Relaxed surfaces of Sr2YFe3O8 (P4/mmm)

Miller indices refer to the conventional cell with roughly a = 3.9 Å, c = 11.9 Å. A slab's termination, or an adsorbate's site, needn't be the most stable one. Unless it was free, the lattice is the bulk crystal's, which may come from another functional.

A (101) slab with OH added as an adsorbate (Fe12HO33Sr8Y4, net moment 1 μB), relaxed in r2SCAN+U with the first 17 atoms held:
58
Lattice="7.7249 0 0 0 12.3434 0 0 0 22.737" pbc="T T F"
O 1.924 4.838 6.512
O 3.857 11.729 6.879
O 7.715 11.731 6.88
Fe 1.925 12.265 7.174
Fe 5.786 12.261 7.203
Sr 0.154 6.108 7.334
Sr 3.694 6.108 7.335
O 1.925 1.639 7.726
O 1.924 8.554 7.821
O 5.786 8.56 7.793
O 5.786 1.597 7.899
Fe 1.924 3.582 7.916
O 3.929 3.826 8.2
O 7.643 3.824 8.199
Y 0.007 9.904 8.304
Y 3.842 9.903 8.305
Fe 5.786 3.525 8.385
O 5.784 11.119 8.713
O 5.787 5.757 8.818
O 1.925 11.226 8.774
O 1.922 5.8 9.089
Fe 5.785 7.527 9.451
Fe 1.925 7.583 9.527
Sr 0.005 1.441 9.562
Sr 3.844 1.443 9.562
O 3.877 7.971 9.674
O 7.694 7.975 9.679
O 1.922 3.078 10.033
O 5.789 3.141 10.251
O 0.006 10.627 10.507
O 3.84 10.622 10.514
Sr 3.911 4.927 10.714
Sr 7.673 4.924 10.707
Fe 5.785 11.042 10.671
Fe 1.925 11.087 10.801
O 5.787 0.476 11.092
O 1.925 0.514 11.408
O 1.927 7.58 11.437
O 5.779 7.464 11.501
Fe 1.926 2.769 11.832
Y 3.884 8.688 11.941
Y 7.69 8.7 11.927
O 0.143 2.455 12.099
O 3.708 2.456 12.092
Fe 5.791 2.773 12.274
O 1.929 4.643 12.258
O 5.789 10.194 12.427
O 5.787 4.659 12.496
O 1.915 10.128 12.46
Sr 4.021 0.099 12.873
Sr 7.554 0.092 12.872
Fe 1.923 6.355 12.971
O 0.105 6.833 13.172
O 3.714 6.868 13.233
Fe 5.841 6.36 13.276
O 5.788 1.481 13.631
O 5.793 6.865 15.058
H 4.876 6.888 15.349

A (101) slab with OH added as an adsorbate (Fe12HO33Sr8Y4, net moment 1 μB), relaxed in r2SCAN+U with the first 17 atoms held:
58
Lattice="7.7249 0 0 0 12.3434 0 0 0 22.737" pbc="T T F"
O 1.924 4.838 6.512
O 3.857 11.729 6.879
O 7.715 11.731 6.88
Fe 1.925 12.265 7.174
Fe 5.786 12.261 7.203
Sr 0.154 6.108 7.334
Sr 3.694 6.108 7.335
O 1.925 1.639 7.726
O 1.924 8.554 7.821
O 5.786 8.56 7.793
O 5.786 1.597 7.899
Fe 1.924 3.582 7.916
O 3.929 3.826 8.2
O 7.643 3.824 8.199
Y 0.007 9.904 8.304
Y 3.842 9.903 8.305
Fe 5.786 3.525 8.385
O 5.784 11.119 8.719
O 5.787 5.757 8.833
O 1.925 11.241 8.788
O 1.923 5.818 9.093
Sr 0.011 1.45 9.536
Sr 3.839 1.452 9.536
Fe 5.785 7.527 9.461
Fe 1.925 7.594 9.536
O 3.881 7.996 9.689
O 7.691 8 9.691
O 1.924 3.093 9.998
O 5.789 3.128 10.242
O 3.835 10.649 10.532
O 0.011 10.654 10.524
Sr 3.904 4.881 10.705
Sr 7.684 4.876 10.695
Fe 5.784 11.035 10.674
Fe 1.925 11.114 10.815
O 5.787 0.464 11.119
O 1.928 0.562 11.465
O 5.78 7.454 11.515
O 1.925 7.599 11.453
Fe 1.928 2.742 11.831
Y 3.889 8.675 11.949
Y 7.686 8.69 11.935
O 3.877 2.43 11.999
O 7.704 2.426 11.998
Fe 5.792 2.688 12.209
O 1.93 4.606 12.287
O 5.791 10.19 12.44
O 5.795 4.6 12.463
O 1.91 10.171 12.477
Sr 4.015 0.096 12.839
Sr 7.565 0.09 12.838
Fe 1.924 6.336 12.961
O 0.102 6.82 13.178
O 3.716 6.853 13.233
Fe 5.851 6.292 13.265
O 5.79 1.582 13.613
O 5.781 6.569 15.093
H 4.862 6.571 15.374

A (101) slab with OH added as an adsorbate (Fe12HO33Sr8Y4, net moment 3 μB), relaxed in r2SCAN+U with the first 17 atoms held:
58
Lattice="7.7249 0 0 0 12.3434 0 0 0 22.737" pbc="T T F"
O 1.924 4.838 6.512
O 3.857 11.729 6.879
O 7.715 11.731 6.88
Fe 1.925 12.265 7.174
Fe 5.786 12.261 7.203
Sr 0.154 6.108 7.334
Sr 3.694 6.108 7.335
O 1.925 1.639 7.726
O 1.924 8.554 7.821
O 5.786 8.56 7.793
O 5.786 1.597 7.899
Fe 1.924 3.582 7.916
O 3.929 3.826 8.2
O 7.643 3.824 8.199
Y 0.007 9.904 8.304
Y 3.842 9.903 8.305
Fe 5.786 3.525 8.385
O 5.77 11.114 8.713
O 5.801 5.773 8.809
O 1.944 11.223 8.781
O 1.912 5.854 9.117
Fe 5.79 7.534 9.438
Sr 7.721 1.448 9.553
Sr 3.845 1.49 9.557
Fe 1.938 7.623 9.551
O 3.882 7.981 9.727
O 7.711 8.047 9.727
O 1.921 3.139 9.979
O 5.772 3.163 10.239
O 0.013 10.698 10.5
Sr 7.662 4.81 10.61
O 3.828 10.581 10.57
Sr 3.883 4.846 10.73
Fe 5.761 11.087 10.656
Fe 1.942 11.126 10.816
O 5.741 0.506 11.109
O 1.957 0.577 11.384
O 5.809 7.438 11.456
O 1.922 7.715 11.548
Fe 1.912 2.667 11.796
Y 7.682 8.844 11.947
O 0.061 2.438 12.014
O 3.768 2.522 12.071
Y 3.997 8.701 12.067
O 1.795 4.732 12.23
Fe 5.8 2.726 12.339
O 5.829 10.209 12.38
O 5.843 4.668 12.548
O 1.832 10.221 12.513
Fe 1.865 6.365 12.791
Sr 7.546 0.142 12.878
Sr 4.019 0.202 12.911
Fe 5.959 6.397 13.079
O 3.55 6.58 13.056
O 0.143 6.82 13.185
O 5.798 1.451 13.72
O 5.38 7.99 14.073
H 4.832 7.754 14.826

A (101) slab with OH added as an adsorbate (Fe12HO33Sr8Y4, net moment 1 μB), relaxed in r2SCAN+U with the first 17 atoms held:
58
Lattice="7.7249 0 0 0 12.3434 0 0 0 22.737" pbc="T T F"
O 1.924 4.838 6.512
O 3.857 11.729 6.879
O 7.715 11.731 6.88
Fe 1.925 12.265 7.174
Fe 5.786 12.261 7.203
Sr 0.154 6.108 7.334
Sr 3.694 6.108 7.335
O 1.925 1.639 7.726
O 1.924 8.554 7.821
O 5.786 8.56 7.793
O 5.786 1.597 7.899
Fe 1.924 3.582 7.916
O 3.929 3.826 8.2
O 7.643 3.824 8.199
Y 0.007 9.904 8.304
Y 3.842 9.903 8.305
Fe 5.786 3.525 8.385
O 5.788 11.117 8.719
O 5.783 5.772 8.813
O 1.919 11.225 8.783
O 1.923 5.84 9.105
Fe 5.787 7.532 9.439
Sr 0.009 1.479 9.561
Sr 3.841 1.461 9.557
Fe 1.919 7.606 9.559
O 3.866 8.013 9.701
O 7.702 8.002 9.723
O 1.926 3.122 9.973
O 5.792 3.173 10.246
O 0.007 10.618 10.533
O 3.836 10.649 10.524
Sr 3.891 4.833 10.643
Sr 7.693 4.854 10.701
Fe 5.793 11.075 10.668
Fe 1.914 11.109 10.809
O 5.803 0.499 11.122
O 1.912 0.539 11.418
O 5.763 7.478 11.45
O 1.943 7.578 11.528
Fe 1.932 2.712 11.812
Y 3.899 8.752 11.914
O 3.8 2.443 12.019
O 0.059 2.484 12.044
Y 7.648 8.726 11.962
Fe 5.783 2.692 12.312
O 1.98 4.617 12.273
O 5.774 10.178 12.396
O 5.736 4.759 12.488
O 1.924 10.119 12.469
Sr 4.022 0.15 12.882
Sr 7.558 0.169 12.897
Fe 1.959 6.285 12.93
O 0.01 6.622 13.028
Fe 5.808 6.406 13.134
O 3.856 6.78 13.238
O 5.783 1.451 13.715
O 5.967 7.774 14.384
H 5.074 7.921 14.718

A (101) slab with OH added as an adsorbate (Fe12HO33Sr8Y4, net moment 1 μB), relaxed in r2SCAN+U with the first 17 atoms held:
58
Lattice="7.7249 0 0 0 12.3434 0 0 0 22.737" pbc="T T F"
O 1.924 4.838 6.512
O 3.857 11.729 6.879
O 7.715 11.731 6.88
Fe 1.925 12.265 7.174
Fe 5.786 12.261 7.203
Sr 0.154 6.108 7.334
Sr 3.694 6.108 7.335
O 1.925 1.639 7.726
O 1.924 8.554 7.821
O 5.786 8.56 7.793
O 5.786 1.597 7.899
Fe 1.924 3.582 7.916
O 3.929 3.826 8.2
O 7.643 3.824 8.199
Y 0.007 9.904 8.304
Y 3.842 9.903 8.305
Fe 5.786 3.525 8.385
O 5.768 11.116 8.711
O 5.799 5.756 8.805
O 1.943 11.246 8.789
O 1.915 5.848 9.127
Fe 5.793 7.53 9.432
Sr 0.011 1.429 9.514
Sr 3.829 1.467 9.518
Fe 1.938 7.628 9.579
O 3.896 7.98 9.71
O 7.7 8.036 9.718
O 1.915 3.094 9.972
O 5.778 3.152 10.25
O 0.017 10.688 10.503
Sr 7.672 4.854 10.637
O 3.816 10.599 10.588
Fe 5.766 11.065 10.646
Sr 3.888 4.884 10.744
Fe 1.926 11.111 10.827
O 5.749 0.5 11.081
O 1.945 0.585 11.426
O 5.821 7.439 11.446
O 1.93 7.71 11.527
Fe 1.908 2.707 11.796
O 7.692 2.386 11.966
O 3.867 2.468 12.004
Y 7.683 8.761 12.001
Y 3.999 8.638 12.087
Fe 5.798 2.673 12.187
O 1.83 4.563 12.245
O 5.841 10.283 12.391
O 5.848 4.622 12.487
O 1.791 10.296 12.566
Sr 7.566 0.049 12.808
Sr 4.003 0.112 12.815
Fe 1.874 6.288 12.887
O 3.72 6.542 13.034
Fe 5.838 6.381 13.09
O 0.077 6.792 13.228
O 5.792 1.58 13.605
O 5.463 8.139 14.034
H 4.983 7.953 14.846

A (101) slab with OH added as an adsorbate (Fe12HO33Sr8Y4, net moment 1 μB), relaxed in r2SCAN+U with the first 17 atoms held:
58
Lattice="7.7249 0 0 0 12.3434 0 0 0 22.737" pbc="T T F"
O 1.924 4.838 6.512
O 3.857 11.729 6.879
O 7.715 11.731 6.88
Fe 1.925 12.265 7.174
Fe 5.786 12.261 7.203
Sr 0.154 6.108 7.334
Sr 3.694 6.108 7.335
O 1.925 1.639 7.726
O 1.924 8.554 7.821
O 5.786 8.56 7.793
O 5.786 1.597 7.899
Fe 1.924 3.582 7.916
O 3.929 3.826 8.2
O 7.643 3.824 8.199
Y 0.007 9.904 8.304
Y 3.842 9.903 8.305
Fe 5.786 3.525 8.385
O 5.772 11.114 8.715
O 5.8 5.771 8.812
O 1.944 11.223 8.78
O 1.913 5.854 9.115
Fe 5.788 7.534 9.44
Sr 0 1.449 9.557
Sr 3.843 1.49 9.563
Fe 1.937 7.625 9.553
O 3.888 7.983 9.725
O 7.698 8.044 9.723
O 1.921 3.147 9.981
O 5.774 3.166 10.239
O 0.016 10.694 10.502
Sr 7.664 4.804 10.601
O 3.829 10.584 10.568
Sr 3.892 4.844 10.714
Fe 5.763 11.086 10.658
Fe 1.944 11.128 10.816
O 5.747 0.504 11.111
O 1.957 0.576 11.382
O 5.803 7.43 11.472
O 1.918 7.713 11.513
Fe 1.914 2.698 11.809
Y 7.691 8.848 11.935
O 0.061 2.442 12.015
O 3.775 2.519 12.066
Y 3.978 8.713 12.06
O 1.822 4.707 12.232
Fe 5.8 2.73 12.344
O 5.829 10.201 12.378
O 1.842 10.223 12.518
O 5.846 4.676 12.557
Fe 1.839 6.368 12.823
Sr 7.55 0.149 12.877
Sr 4.019 0.207 12.909
Fe 5.958 6.402 13.097
O 3.529 6.625 13.144
O 0.13 6.852 13.251
O 5.8 1.453 13.723
O 5.34 7.981 14.099
H 4.806 7.748 14.863

A (101) slab with O added as an adsorbate (Fe12O33Sr8Y4, net moment 4 μB), relaxed in r2SCAN+U with the first 17 atoms held:
57
Lattice="7.7249 0 0 0 12.3434 0 0 0 22.737" pbc="T T F"
O 1.924 4.838 6.512
O 3.857 11.729 6.879
O 7.715 11.731 6.88
Fe 1.925 12.265 7.174
Fe 5.786 12.261 7.203
Sr 0.154 6.108 7.334
Sr 3.694 6.108 7.335
O 1.925 1.639 7.726
O 1.924 8.554 7.821
O 5.786 8.56 7.793
O 5.786 1.597 7.899
Fe 1.924 3.582 7.916
O 3.929 3.826 8.2
O 7.643 3.824 8.199
Y 0.007 9.904 8.304
Y 3.842 9.903 8.305
Fe 5.786 3.525 8.385
O 5.786 5.753 8.746
O 5.785 11.112 8.728
O 1.927 11.206 8.801
O 1.923 5.86 9.118
Fe 5.786 7.513 9.395
Sr 0.027 1.498 9.54
Sr 3.821 1.498 9.54
Fe 1.924 7.626 9.59
O 3.872 8.046 9.723
O 7.701 8.05 9.725
O 1.924 3.127 9.958
O 5.786 3.154 10.257
O 3.937 10.691 10.541
O 7.641 10.697 10.534
Fe 5.79 11.072 10.616
Sr 3.898 4.878 10.701
Sr 7.67 4.878 10.699
Fe 1.925 11.104 10.802
O 5.787 0.387 10.958
O 5.787 7.299 11.315
O 1.926 0.531 11.37
O 1.926 7.605 11.553
Fe 1.923 2.735 11.802
O 0.047 2.442 12.004
O 3.8 2.443 12.006
Y 3.971 8.672 12.034
Y 7.6 8.671 12.033
O 1.92 4.609 12.247
O 5.793 10.36 12.287
Fe 5.785 2.808 12.373
O 1.926 10.143 12.435
O 5.782 4.745 12.584
Sr 4.015 0.13 12.83
Sr 7.559 0.132 12.832
Fe 1.924 6.279 12.947
Fe 5.785 6.495 13.116
O 0.035 6.657 13.164
O 3.814 6.653 13.162
O 5.785 1.408 13.625
O 5.784 8.194 13.621

A (101) slab with O added as an adsorbate (Fe12O33Sr8Y4), relaxed in r2SCAN+U with the first 17 atoms held:
57
Lattice="7.7249 0 0 0 12.3434 0 0 0 22.737" pbc="T T F"
O 1.924 4.838 6.512
O 3.857 11.729 6.879
O 7.715 11.731 6.88
Fe 1.925 12.265 7.174
Fe 5.786 12.261 7.203
Sr 0.154 6.108 7.334
Sr 3.694 6.108 7.335
O 1.925 1.639 7.726
O 1.924 8.554 7.821
O 5.786 8.56 7.793
O 5.786 1.597 7.899
Fe 1.924 3.582 7.916
O 3.929 3.826 8.2
O 7.643 3.824 8.199
Y 0.007 9.904 8.304
Y 3.842 9.903 8.305
Fe 5.786 3.525 8.385
O 5.786 5.744 8.718
O 5.788 11.126 8.728
O 1.923 11.22 8.791
O 1.922 5.855 9.124
Fe 5.786 7.497 9.386
Sr 0.008 1.489 9.562
Sr 3.84 1.488 9.564
Fe 1.923 7.626 9.57
O 3.878 8.01 9.717
O 7.693 8.011 9.715
O 1.924 3.149 9.988
O 5.786 3.177 10.248
O 3.862 10.622 10.534
O 7.715 10.619 10.541
Fe 5.787 11.088 10.636
Sr 3.915 4.858 10.677
Sr 7.656 4.859 10.676
Fe 1.926 11.098 10.829
O 5.787 0.489 11.082
O 5.788 7.224 11.314
O 1.924 0.559 11.378
O 1.92 7.689 11.547
Fe 1.923 2.701 11.814
O 0.064 2.478 12.044
O 3.782 2.477 12.045
Y 3.975 8.72 12.027
Y 7.587 8.713 12.024
O 1.922 4.707 12.236
Fe 5.786 2.763 12.374
O 5.786 10.319 12.353
O 1.94 10.195 12.506
O 5.783 4.687 12.603
Sr 4.015 0.175 12.892
Sr 7.557 0.177 12.892
Fe 1.922 6.352 12.869
Fe 5.784 6.452 13.089
O 0.177 6.703 13.203
O 3.666 6.705 13.2
O 5.784 8.227 13.573
O 5.786 1.448 13.711

A (101) slab with O added as an adsorbate (Fe12O33Sr8Y4, net moment 2 μB), relaxed in r2SCAN+U with the first 17 atoms held:
57
Lattice="7.7249 0 0 0 12.3434 0 0 0 22.737" pbc="T T F"
O 1.924 4.838 6.512
O 3.857 11.729 6.879
O 7.715 11.731 6.88
Fe 1.925 12.265 7.174
Fe 5.786 12.261 7.203
Sr 0.154 6.108 7.334
Sr 3.694 6.108 7.335
O 1.925 1.639 7.726
O 1.924 8.554 7.821
O 5.786 8.56 7.793
O 5.786 1.597 7.899
Fe 1.924 3.582 7.916
O 3.929 3.826 8.2
O 7.643 3.824 8.199
Y 0.007 9.904 8.304
Y 3.842 9.903 8.305
Fe 5.786 3.525 8.385
O 5.787 5.748 8.733
O 5.786 11.14 8.761
O 1.924 11.217 8.792
O 1.923 5.842 9.108
Fe 5.787 7.504 9.389
Sr 0.022 1.506 9.564
Sr 3.826 1.506 9.565
Fe 1.924 7.609 9.572
O 3.87 7.997 9.698
O 7.703 8 9.699
O 1.924 3.126 9.963
O 5.786 3.181 10.253
O 3.882 10.601 10.52
O 7.692 10.605 10.52
Fe 5.787 11.07 10.633
Sr 3.9 4.895 10.695
Sr 7.673 4.895 10.694
Fe 1.924 11.08 10.816
O 5.786 0.459 11.049
O 5.787 7.321 11.314
O 1.925 0.519 11.39
O 1.924 7.589 11.538
Fe 1.924 2.758 11.808
O 0.053 2.475 12.019
O 3.795 2.476 12.019
Y 3.941 8.669 12.014
Y 7.631 8.669 12.014
O 1.924 4.629 12.244
O 5.787 10.401 12.308
Fe 5.786 2.822 12.372
O 1.924 10.115 12.459
O 5.787 4.775 12.57
Sr 4.017 0.201 12.871
Sr 7.556 0.201 12.871
Fe 1.923 6.287 12.96
Fe 5.786 6.522 13.11
O 0.038 6.673 13.175
O 3.81 6.671 13.174
O 5.784 8.236 13.605
O 5.786 1.48 13.683

A (101) slab with O2H added as an adsorbate (Fe12HO34Sr8Y4, net moment 3 μB), relaxed in r2SCAN+U with the first 17 atoms held:
59
Lattice="7.7249 0 0 0 12.3434 0 0 0 22.737" pbc="T T F"
O 1.924 4.838 6.512
O 3.857 11.729 6.879
O 7.715 11.731 6.88
Fe 1.925 12.265 7.174
Fe 5.786 12.261 7.203
Sr 0.154 6.108 7.334
Sr 3.694 6.108 7.335
O 1.925 1.639 7.726
O 1.924 8.554 7.821
O 5.786 8.56 7.793
O 5.786 1.597 7.899
Fe 1.924 3.582 7.916
O 3.929 3.826 8.2
O 7.643 3.824 8.199
Y 0.007 9.904 8.304
Y 3.842 9.903 8.305
Fe 5.786 3.525 8.385
O 5.785 11.121 8.723
O 5.787 5.768 8.813
O 1.925 11.223 8.781
O 1.922 5.836 9.093
Fe 5.787 7.524 9.442
Fe 1.924 7.601 9.546
Sr 0.013 1.469 9.565
Sr 3.837 1.472 9.567
O 3.876 7.994 9.699
O 7.698 8.001 9.697
O 1.923 3.132 9.986
O 5.786 3.164 10.249
O 0.004 10.648 10.519
O 3.843 10.639 10.523
Sr 3.877 4.861 10.668
Sr 7.697 4.858 10.662
Fe 5.784 11.063 10.681
Fe 1.926 11.112 10.806
O 5.784 0.489 11.145
O 1.928 0.541 11.417
O 5.788 7.447 11.5
O 1.922 7.569 11.497
Fe 1.924 2.744 11.831
Y 3.895 8.711 11.918
Y 7.679 8.726 11.909
O 0.057 2.464 12.044
O 3.793 2.47 12.045
Fe 5.789 2.668 12.306
O 1.92 4.659 12.292
O 5.789 4.757 12.4
O 5.787 10.13 12.416
O 1.918 10.121 12.457
Sr 4.008 0.157 12.894
Sr 7.567 0.152 12.89
Fe 1.928 6.332 12.963
Fe 5.808 6.33 13.129
O 3.85 6.801 13.181
O 7.7 6.808 13.164
O 5.79 1.444 13.722
O 5.685 6.119 14.903
O 6.869 5.756 15.589
H 6.545 4.988 16.086

A (101) slab with O2H added as an adsorbate (Fe12HO34Sr8Y4, net moment 3 μB), relaxed in r2SCAN+U with the first 17 atoms held:
59
Lattice="7.7249 0 0 0 12.3434 0 0 0 22.737" pbc="T T F"
O 1.924 4.838 6.512
O 3.857 11.729 6.879
O 7.715 11.731 6.88
Fe 1.925 12.265 7.174
Fe 5.786 12.261 7.203
Sr 0.154 6.108 7.334
Sr 3.694 6.108 7.335
O 1.925 1.639 7.726
O 1.924 8.554 7.821
O 5.786 8.56 7.793
O 5.786 1.597 7.899
Fe 1.924 3.582 7.916
O 3.929 3.826 8.2
O 7.643 3.824 8.199
Y 0.007 9.904 8.304
Y 3.842 9.903 8.305
Fe 5.786 3.525 8.385
O 5.785 11.128 8.732
O 5.788 5.771 8.813
O 1.925 11.228 8.786
O 1.921 5.839 9.089
Fe 5.788 7.526 9.451
Sr 0.017 1.458 9.561
Sr 3.831 1.458 9.564
Fe 1.924 7.603 9.553
O 3.872 7.99 9.706
O 7.704 8.002 9.702
O 1.925 3.127 9.979
O 5.785 3.143 10.231
O 0.001 10.644 10.528
O 3.846 10.632 10.528
Sr 3.858 4.859 10.639
Sr 7.708 4.856 10.64
Fe 5.783 11.065 10.696
Fe 1.927 11.105 10.819
O 5.782 0.494 11.169
O 1.929 0.531 11.439
O 5.795 7.463 11.506
O 1.918 7.551 11.513
Fe 1.923 2.746 11.827
Y 3.902 8.704 11.933
Y 7.675 8.72 11.924
O 0.06 2.463 12.021
O 3.788 2.463 12.028
Fe 5.784 2.668 12.25
O 1.92 4.661 12.289
O 5.774 4.742 12.281
O 5.786 10.147 12.436
O 1.919 10.104 12.46
Sr 4.019 0.186 12.925
Sr 7.565 0.176 12.91
Fe 1.932 6.323 12.987
Fe 5.815 6.275 13.129
O 3.862 6.804 13.219
O 7.686 6.808 13.225
O 5.803 1.527 13.742
O 5.708 5.563 14.78
H 6.359 3.817 14.901
O 6.76 4.684 15.101

A (101) slab with O2H added as an adsorbate (Fe12HO34Sr8Y4, net moment 1 μB), relaxed in r2SCAN+U with the first 17 atoms held:
59
Lattice="7.7249 0 0 0 12.3434 0 0 0 22.737" pbc="T T F"
O 1.924 4.838 6.512
O 3.857 11.729 6.879
O 7.715 11.731 6.88
Fe 1.925 12.265 7.174
Fe 5.786 12.261 7.203
Sr 0.154 6.108 7.334
Sr 3.694 6.108 7.335
O 1.925 1.639 7.726
O 1.924 8.554 7.821
O 5.786 8.56 7.793
O 5.786 1.597 7.899
Fe 1.924 3.582 7.916
O 3.929 3.826 8.2
O 7.643 3.824 8.199
Y 0.007 9.904 8.304
Y 3.842 9.903 8.305
Fe 5.786 3.525 8.385
O 5.787 11.139 8.741
O 5.786 5.76 8.83
O 1.924 11.22 8.778
O 1.922 5.835 9.088
Fe 5.786 7.527 9.462
Fe 1.923 7.605 9.55
Sr 0.028 1.463 9.566
Sr 3.822 1.463 9.568
O 3.873 7.995 9.698
O 7.698 7.997 9.697
O 1.926 3.129 10.005
O 5.788 3.087 10.212
O 0.001 10.648 10.535
O 3.848 10.649 10.534
Sr 3.861 4.884 10.653
Sr 7.714 4.883 10.655
Fe 5.786 11.062 10.702
Fe 1.926 11.093 10.799
O 5.788 0.484 11.242
O 1.928 0.526 11.399
O 5.785 7.464 11.502
O 1.921 7.588 11.492
Fe 1.926 2.784 11.864
Y 3.901 8.693 11.949
Y 7.669 8.691 11.945
O 0.054 2.426 12.081
O 3.799 2.426 12.088
Fe 5.792 2.749 12.173
O 5.778 4.648 12.314
O 1.927 4.689 12.291
O 5.787 10.16 12.445
O 1.925 10.185 12.491
Sr 3.964 0.088 12.863
Sr 7.618 0.083 12.856
Fe 1.926 6.38 13.019
Fe 5.797 6.243 13.233
O 0.054 6.877 13.294
O 3.784 6.895 13.299
O 5.792 1.418 13.87
H 5.829 2.04 14.607
O 5.694 5.523 15.062
O 6.107 4.296 15.217

A (101) slab with O2H added as an adsorbate (Fe12HO34Sr8Y4, net moment 1 μB), relaxed in r2SCAN+U with the first 17 atoms held:
59
Lattice="7.7249 0 0 0 12.3434 0 0 0 22.737" pbc="T T F"
O 1.924 4.838 6.512
O 3.857 11.729 6.879
O 7.715 11.731 6.88
Fe 1.925 12.265 7.174
Fe 5.786 12.261 7.203
Sr 0.154 6.108 7.334
Sr 3.694 6.108 7.335
O 1.925 1.639 7.726
O 1.924 8.554 7.821
O 5.786 8.56 7.793
O 5.786 1.597 7.899
Fe 1.924 3.582 7.916
O 3.929 3.826 8.2
O 7.643 3.824 8.199
Y 0.007 9.904 8.304
Y 3.842 9.903 8.305
Fe 5.786 3.525 8.385
O 5.784 11.139 8.738
O 5.79 5.757 8.829
O 1.925 11.216 8.773
O 1.921 5.832 9.092
Fe 5.788 7.523 9.46
Fe 1.924 7.604 9.545
Sr 0.032 1.46 9.561
Sr 3.817 1.468 9.564
O 3.88 7.991 9.695
O 7.693 8.004 9.693
O 1.924 3.125 10.004
O 5.787 3.105 10.222
O 3.847 10.645 10.533
O 7.724 10.659 10.528
Sr 3.876 4.894 10.694
Sr 7.708 4.879 10.668
Fe 5.782 11.063 10.695
Fe 1.927 11.089 10.788
O 5.782 0.487 11.241
O 1.932 0.521 11.383
O 5.791 7.431 11.508
O 1.917 7.602 11.474
Fe 1.925 2.778 11.861
Y 3.904 8.671 11.948
Y 7.676 8.697 11.935
O 0.055 2.401 12.079
O 3.797 2.411 12.089
Fe 5.791 2.717 12.162
O 1.918 4.678 12.286
O 5.789 4.599 12.424
O 5.789 10.152 12.431
O 1.909 10.198 12.49
Sr 7.627 0.053 12.842
Sr 3.953 0.063 12.851
Fe 1.924 6.378 13.009
Fe 5.861 6.261 13.247
O 0.075 6.892 13.273
O 3.75 6.884 13.26
O 5.794 1.385 13.872
H 5.824 1.946 14.653
O 5.629 6.114 15.175
O 6.481 5.158 15.442

A (101) slab with O2H added as an adsorbate (Fe12HO34Sr8Y4, net moment 1 μB), relaxed in r2SCAN+U with the first 17 atoms held:
59
Lattice="7.7249 0 0 0 12.3434 0 0 0 22.737" pbc="T T F"
O 1.924 4.838 6.512
O 3.857 11.729 6.879
O 7.715 11.731 6.88
Fe 1.925 12.265 7.174
Fe 5.786 12.261 7.203
Sr 0.154 6.108 7.334
Sr 3.694 6.108 7.335
O 1.925 1.639 7.726
O 1.924 8.554 7.821
O 5.786 8.56 7.793
O 5.786 1.597 7.899
Fe 1.924 3.582 7.916
O 3.929 3.826 8.2
O 7.643 3.824 8.199
Y 0.007 9.904 8.304
Y 3.842 9.903 8.305
Fe 5.786 3.525 8.385
O 5.786 11.128 8.733
O 5.787 5.77 8.815
O 1.924 11.213 8.774
O 1.923 5.841 9.082
Fe 5.787 7.532 9.457
Fe 1.924 7.61 9.549
Sr 0.007 1.478 9.593
Sr 3.841 1.478 9.594
O 3.871 7.997 9.701
O 7.702 7.998 9.701
O 1.924 3.132 10.036
O 5.786 3.086 10.219
O 0.005 10.651 10.532
O 3.843 10.65 10.532
Sr 0.003 4.872 10.613
Sr 3.844 4.873 10.613
Fe 5.787 11.058 10.691
Fe 1.924 11.113 10.786
O 5.786 0.47 11.217
O 1.924 0.547 11.389
O 5.787 7.513 11.499
O 1.924 7.592 11.5
Fe 1.924 2.799 11.902
Y 3.895 8.722 11.943
Y 7.679 8.722 11.943
O 5.786 4.774 12.143
O 0.041 2.464 12.16
O 3.808 2.465 12.16
Fe 5.786 2.858 12.321
O 1.924 4.715 12.309
O 5.786 10.162 12.441
O 1.924 10.192 12.481
Sr 3.967 0.078 12.845
Sr 7.606 0.079 12.845
Fe 1.924 6.402 13.021
Fe 5.786 6.299 13.144
O 0.04 6.917 13.323
O 3.808 6.918 13.323
O 5.786 1.244 13.926
O 5.783 3.785 14.55
H 5.787 1.799 14.712
O 5.784 5.06 14.776

A (101) slab with O2H added as an adsorbate (Fe12HO34Sr8Y4, net moment 3 μB), relaxed in r2SCAN+U with the first 17 atoms held:
59
Lattice="7.7249 0 0 0 12.3434 0 0 0 22.737" pbc="T T F"
O 1.924 4.838 6.512
O 3.857 11.729 6.879
O 7.715 11.731 6.88
Fe 1.925 12.265 7.174
Fe 5.786 12.261 7.203
Sr 0.154 6.108 7.334
Sr 3.694 6.108 7.335
O 1.925 1.639 7.726
O 1.924 8.554 7.821
O 5.786 8.56 7.793
O 5.786 1.597 7.899
Fe 1.924 3.582 7.916
O 3.929 3.826 8.2
O 7.643 3.824 8.199
Y 0.007 9.904 8.304
Y 3.842 9.903 8.305
Fe 5.786 3.525 8.385
O 5.786 11.131 8.735
O 5.788 5.768 8.809
O 1.925 11.231 8.789
O 1.92 5.838 9.086
Fe 5.788 7.523 9.451
Sr 0.018 1.456 9.559
Sr 3.831 1.456 9.563
Fe 1.924 7.601 9.554
O 3.87 7.986 9.707
O 7.705 8 9.7
O 1.926 3.127 9.976
O 5.784 3.14 10.227
O 0.001 10.639 10.53
O 3.846 10.627 10.528
Sr 3.855 4.864 10.633
Sr 7.71 4.862 10.637
Fe 5.783 11.062 10.703
Fe 1.928 11.1 10.826
O 5.782 0.489 11.183
O 1.93 0.524 11.453
O 1.914 7.533 11.516
O 5.797 7.458 11.498
Fe 1.924 2.751 11.824
Y 3.905 8.699 11.936
Y 7.674 8.719 11.924
O 0.061 2.466 12.009
O 3.787 2.464 12.021
Fe 5.784 2.692 12.241
O 1.921 4.661 12.293
O 5.771 4.741 12.257
O 5.786 10.136 12.438
O 1.92 10.085 12.457
Sr 4.023 0.208 12.933
Sr 7.561 0.2 12.916
Fe 1.942 6.321 12.996
Fe 5.829 6.273 13.145
O 3.861 6.807 13.239
O 7.68 6.809 13.253
O 5.804 1.571 13.753
H 6.272 3.684 14.8
O 5.735 5.487 14.778
O 6.72 4.525 15.031
